Relaxed point defects in ZnAlAsSe (R3m)

Each is one defect in a periodic cell, named by the atoms that it adds and removes. Nearby atoms may have rearranged, and its site needn't be the most stable one. Unless it was free, the lattice is the bulk crystal's, which may come from another functional.

Pt in place of one Al atom (Al11As12PtSe12Zn12, charge +1), loosely relaxed in r2SCAN:
48
Lattice="-8.0216 2.3156 -6.543 -2.0054 -8.1047 -6.543 -10.027 1.1578 6.543" pbc="T T T"
As -9.975 -5.763 -10.679
Al -10.054 -3.45 -9.902
Se -10.025 -3.45 -7.451
Se -3.998 -6.931 -7.445
Se -14.045 -3.495 -7.426
Se -6.056 -3.505 -7.439
Se -8.001 0.001 -7.449
Zn -16.073 -4.657 -6.582
Zn -8.068 -4.664 -6.572
Zn -6.021 -1.185 -6.551
Zn -11.998 -4.611 -6.525
Zn -4.03 -4.625 -6.54
Zn -10.024 -1.137 -6.543
As -16.036 -4.655 -4.146
As -8.114 -4.698 -4.104
As -4.061 -4.622 -4.12
As -12 -4.451 -4.059
As -14.082 -1.191 -4.144
As -6.032 -1.216 -4.129
As -18.06 -1.141 -4.139
As -10.032 -1.114 -4.119
As -11.991 2.278 -4.121
Pt -10.158 -5.872 -3.436
Al -6.006 1.112 -3.366
Al -6.045 -5.852 -3.322
Al -14 -5.766 -3.338
Al -16.081 -2.343 -3.349
Al -8.084 -2.327 -3.323
Al -3.994 -2.308 -3.34
Al -12.064 -2.181 -3.311
Al -13.934 1.055 -3.319
Al -9.965 1.187 -3.337
Se -10.039 -5.789 -0.991
Se -12.054 -2.286 -0.881
Se -8.037 -2.327 -0.884
Se -4.008 -2.316 -0.902
Se -14.024 1.123 -0.888
Se -5.992 1.142 -0.916
Se -9.975 1.184 -0.874
Zn -10.065 -3.485 -0.029
Zn -6.018 -3.484 -0.021
Zn -11.998 0.022 0.02
Zn -7.98 0.004 0.003
Zn -3.993 -0.01 -0.002
As -11.993 0.022 2.434
As -7.842 -0.067 2.47
Al -9.983 -1.134 3.202
Zn -10.033 1.151 6.518

Pt in place of one Al atom (Al11As12PtSe12Zn12, charge +3), loosely relaxed in r2SCAN:
48
Lattice="-8.0216 2.3156 -6.543 -2.0054 -8.1047 -6.543 -10.027 1.1578 6.543" pbc="T T T"
As -9.992 -5.774 -10.641
Al -10.041 -3.453 -9.9
Se -4.006 -6.955 -7.441
Se -14.022 -3.474 -7.395
Se -10.012 -3.456 -7.445
Se -6.02 -3.488 -7.438
Se -8.016 0.003 -7.44
Zn -11.976 -4.663 -6.64
Zn -8.028 -4.631 -6.634
Zn -4.027 -4.646 -6.55
Zn -6.03 -1.181 -6.554
Zn -10.031 -1.147 -6.551
Zn -15.989 -4.688 -6.543
Zn -14.02 -1.143 -6.533
Zn -8.091 2.274 -6.516
As -11.947 -4.702 -4.146
As -15.999 -4.639 -4.118
As -8.024 -4.633 -4.133
As -4.036 -4.622 -4.132
As -14.045 -1.167 -4.121
As -10.035 -1.151 -4.133
As -6.018 -1.192 -4.135
As -18.028 -1.128 -4.117
As -12.03 2.302 -4.133
Al -6 1.129 -3.359
Al -10.019 1.161 -3.386
Al -14.036 -5.884 -3.317
Al -5.979 -5.861 -3.294
Al -16.041 -2.322 -3.344
Al -12.017 -2.288 -3.328
Al -4.041 -2.336 -3.316
Al -8.063 -2.248 -3.296
Al -14.004 1.149 -3.327
Pt -9.965 -5.761 -3.243
Se -12.048 -2.343 -0.905
Se -8.018 -2.302 -0.854
Se -4.003 -2.315 -0.894
Se -14.062 1.144 -0.904
Se -10.034 1.152 -0.933
Se -5.993 1.166 -0.903
Se -10.037 -5.805 -0.824
Zn -12.043 -0.016 -0.06
Zn -8.018 0.064 -0.097
Zn -10.044 -3.415 0.001
Zn -4.011 -0.013 -0.009
As -12.071 -0.029 2.365
As -8.04 0.096 2.399
Al -10.104 -1.12 3.227

Pt in place of one Al atom (Al11As12PtSe12Zn12, charge -1, atomic moments summing to 1.3 μB), loosely relaxed in r2SCAN:
48
Lattice="-8.0216 2.3156 -6.543 -2.0054 -8.1047 -6.543 -10.027 1.1578 6.543" pbc="T T T"
As -10.015 -5.788 -10.654
Al -10.032 -3.469 -9.886
Se -14.053 -3.482 -7.466
Se -6.016 -3.478 -7.452
Se -3.994 -6.945 -7.439
Se -10.029 -3.463 -7.449
Se -8.009 0.006 -7.441
Zn -16.095 -4.611 -6.558
Zn -14.051 -1.179 -6.552
Zn -20.008 -4.61 -6.542
Zn -12.045 -4.604 -6.51
Zn -8.031 -4.637 -6.534
Zn -10.026 -1.149 -6.537
As -8.085 -4.673 -4.124
As -16.05 -4.643 -4.126
As -4.02 -4.623 -4.118
As -12.068 -4.507 -4.105
As -18.058 -1.166 -4.122
As -14.048 -1.171 -4.131
As -6.009 -1.178 -4.121
As -10.022 -1.141 -4.113
As -12.011 2.303 -4.113
Pt -10.165 -5.876 -3.465
Al -6.055 -5.784 -3.367
Al -8.031 -2.36 -3.366
Al -16.048 -2.324 -3.355
Al -14.007 -5.746 -3.347
Al -12.048 -2.263 -3.338
Al -3.98 -2.302 -3.35
Al -13.996 1.109 -3.341
Al -6.01 1.143 -3.345
Al -10.004 1.165 -3.326
Se -10.03 -5.789 -0.941
Se -12.027 -2.295 -0.89
Se -8.028 -2.342 -0.921
Se -4.012 -2.315 -0.906
Se -6.01 1.149 -0.908
Se -14.018 1.153 -0.893
Se -9.992 1.169 -0.879
Zn -14.032 -3.469 -0.001
Zn -10.039 -3.526 -0.01
Zn -16.034 -0.001 -0.004
Zn -12.013 0.014 0.026
Zn -7.997 -0.042 0.03
Zn -4.005 0.001 0.007
As -7.927 -0.103 2.435
As -11.992 0.019 2.447
Al -9.97 -1.159 3.194

Pt in place of one Al atom (Al11As12PtSe12Zn12, charge -3), loosely relaxed in r2SCAN:
48
Lattice="-8.0216 2.3156 -6.543 -2.0054 -8.1047 -6.543 -10.027 1.1578 6.543" pbc="T T T"
As -10.063 -5.816 -10.586
Al -10.02 -3.487 -9.847
Se -14.094 -3.468 -7.498
Se -5.951 -3.439 -7.46
Se -3.983 -6.955 -7.421
Se -10.041 -3.484 -7.422
Se -8.009 0.018 -7.419
Zn -19.984 -4.598 -6.469
Zn -16.116 -4.587 -6.48
Zn -12.129 -4.598 -6.491
Zn -7.969 -4.601 -6.511
Zn -10.018 -1.165 -6.523
As -8.078 -4.668 -4.15
As -16.055 -4.639 -4.051
As -12.029 -4.636 -4.126
As -3.976 -4.621 -4.115
As -10.022 -1.179 -4.103
As -14.013 -1.147 -4.129
As -5.985 -1.141 -4.106
As -12.043 2.325 -4.101
As -18.058 -1.173 -4.05
Al -6.067 -5.719 -3.414
Al -12.042 -2.389 -3.386
Al -7.984 -2.401 -3.414
Al -16.006 -2.3 -3.354
Al -14.101 1.179 -3.386
Pt -10.082 -5.827 -3.334
Al -13.987 -5.737 -3.347
Al -3.97 -2.299 -3.35
Al -10.065 1.131 -3.308
Al -6.019 1.164 -3.302
Se -8.044 -2.371 -0.955
Se -11.985 -2.321 -0.906
Se -4.007 -2.313 -0.902
Se -6.032 1.149 -0.877
Se -14.016 1.19 -0.906
Se -10.025 1.153 -0.879
Se -10.036 -5.801 -0.822
Zn -13.985 -3.469 -0.002
Zn -6.05 -3.493 -0.006
Zn -16.008 0.036 0.008
Zn -12.035 -0.005 0.021
Zn -4.011 0.014 0.021
Zn -10.02 -3.568 0.063
Zn -8.036 -0.105 0.057
As -8.021 -0.003 2.421
As -12 0.013 2.455
Al -9.952 -1.149 3.197

Pt in place of one Al atom (Al11As12PtSe12Zn12, charge -2, atomic moments summing to 0.6 μB), loosely relaxed in r2SCAN:
48
Lattice="-8.0216 2.3156 -6.543 -2.0054 -8.1047 -6.543 -10.027 1.1578 6.543" pbc="T T T"
Zn -9.989 -5.763 -13.006
As -10.036 -5.791 -10.591
Al -10.03 -3.452 -9.876
Se -14.094 -3.473 -7.501
Se -10.035 -3.457 -7.45
Se -5.976 -3.448 -7.481
Se -3.983 -6.943 -7.424
Se -8.007 0.027 -7.424
Zn -7.989 -4.611 -6.584
Zn -16.101 -4.613 -6.501
Zn -12.089 -4.576 -6.517
Zn -10.025 -1.147 -6.537
As -8.1 -4.674 -4.208
As -16.021 -4.648 -4.077
As -11.998 -4.557 -4.137
As -4.018 -4.617 -4.124
As -14.036 -1.153 -4.148
As -6.009 -1.168 -4.12
As -18.053 -1.129 -4.077
As -10.032 -1.141 -4.115
As -12.023 2.309 -4.115
Al -6.088 -5.761 -3.407
Al -8.037 -2.388 -3.408
Al -16.03 -2.307 -3.376
Al -12.054 -2.315 -3.37
Al -3.976 -2.294 -3.355
Al -14.051 1.145 -3.371
Pt -10.081 -5.82 -3.332
Al -13.956 -5.728 -3.341
Al -6.002 1.149 -3.333
Al -10.031 1.159 -3.3
Se -8.056 -2.363 -0.96
Se -12.011 -2.296 -0.903
Se -4.02 -2.316 -0.911
Se -6.01 1.146 -0.908
Se -14.021 1.171 -0.904
Se -10.014 1.17 -0.87
Se -10.044 -5.8 -0.786
Zn -14.008 -3.459 -0.008
Zn -10.046 -3.535 0.041
Zn -6.059 -3.492 -0.026
Zn -8.01 -0.074 0.021
Zn -16.022 0.02 -0.002
Zn -12.028 0.014 0.027
Zn -4.005 0.005 0.006
As -7.944 -0.006 2.401
As -11.991 0.027 2.453
Al -9.936 -1.115 3.202

Pt in place of one Al atom (Al11As12PtSe12Zn12, atomic moments summing to 0.7 μB), loosely relaxed in r2SCAN:
48
Lattice="-8.0216 2.3156 -6.543 -2.0054 -8.1047 -6.543 -10.027 1.1578 6.543" pbc="T T T"
Zn -10.011 -5.784 -13.062
As -9.981 -5.771 -10.642
Al -10.039 -3.444 -9.898
Se -14.063 -3.487 -7.457
Se -6.021 -3.487 -7.461
Se -10.027 -3.448 -7.462
Se -3.987 -6.936 -7.431
Se -7.996 0.007 -7.43
Zn -8.036 -4.65 -6.611
Zn -16.094 -4.639 -6.57
Zn -12.026 -4.59 -6.523
Zn -10.022 -1.142 -6.542
As -8.111 -4.694 -4.181
As -16.011 -4.659 -4.138
As -4.054 -4.624 -4.122
As -11.997 -4.451 -4.099
As -14.066 -1.183 -4.144
As -6.025 -1.214 -4.129
As -18.047 -1.129 -4.136
As -10.03 -1.113 -4.117
As -11.986 2.276 -4.115
Pt -10.136 -5.862 -3.474
Al -8.079 -2.351 -3.352
Al -16.064 -2.338 -3.365
Al -5.989 1.117 -3.359
Al -13.968 -5.751 -3.326
Al -6.067 -5.836 -3.35
Al -3.979 -2.305 -3.347
Al -12.056 -2.204 -3.315
Al -13.946 1.068 -3.314
Al -9.965 1.184 -3.309
Se -10.051 -5.805 -0.938
Se -12.034 -2.288 -0.881
Se -8.031 -2.344 -0.916
Se -4.007 -2.317 -0.908
Se -14 1.127 -0.88
Se -5.988 1.131 -0.923
Se -9.971 1.181 -0.861
Zn -14.038 -3.465 -0.001
Zn -10.048 -3.517 -0.025
Zn -6.02 -3.487 -0.023
Zn -16.029 -0.015 -0.009
Zn -11.981 0.014 0.036
Zn -7.973 -0.03 0.017
Zn -3.989 -0.008 0.003
As -7.839 -0.074 2.442
As -11.974 0.025 2.452
Al -9.951 -1.129 3.217

Pt in place of one Al atom (Al11As12PtSe12Zn12, charge +2, atomic moments summing to 0.6 μB), loosely relaxed in r2SCAN:
48
Lattice="-8.0216 2.3156 -6.543 -2.0054 -8.1047 -6.543 -10.027 1.1578 6.543" pbc="T T T"
As -9.979 -5.771 -10.661
Al -10.041 -3.454 -9.9
Se -3.991 -6.944 -7.444
Se -14.028 -3.485 -7.415
Se -10.011 -3.455 -7.446
Se -6.024 -3.491 -7.442
Se -8.003 0.007 -7.445
Zn -16.021 -4.675 -6.556
Zn -11.984 -4.642 -6.59
Zn -8.032 -4.648 -6.619
Zn -4.018 -4.636 -6.551
Zn -6.02 -1.178 -6.555
Zn -14.024 -1.157 -6.547
Zn -10.023 -1.139 -6.55
Zn -8.049 2.295 -6.542
As -8.038 -4.653 -4.133
As -16.011 -4.648 -4.127
As -11.967 -4.583 -4.108
As -4.038 -4.624 -4.131
As -14.05 -1.176 -4.131
As -6.015 -1.202 -4.135
As -18.037 -1.137 -4.121
As -10.026 -1.135 -4.129
As -12.005 2.291 -4.133
Al -5.997 1.12 -3.363
Al -9.99 1.171 -3.363
Al -5.998 -5.857 -3.312
Al -14.011 -5.828 -3.327
Pt -10.019 -5.797 -3.317
Al -16.049 -2.331 -3.349
Al -8.062 -2.282 -3.314
Al -4.01 -2.325 -3.332
Al -12.03 -2.246 -3.326
Al -13.969 1.111 -3.33
Se -10.023 -5.791 -0.885
Se -12.039 -2.317 -0.898
Se -8.019 -2.317 -0.875
Se -4.002 -2.315 -0.903
Se -14.039 1.137 -0.902
Se -5.992 1.149 -0.909
Se -10.01 1.163 -0.905
Zn -8.007 0.03 -0.055
Zn -10.044 -3.443 -0.005
Zn -12.025 -0.001 -0.017
Zn -3.993 -0.011 -0.012
As -12.026 -0.005 2.402
As -7.939 0.016 2.428
Al -10.039 -1.129 3.214
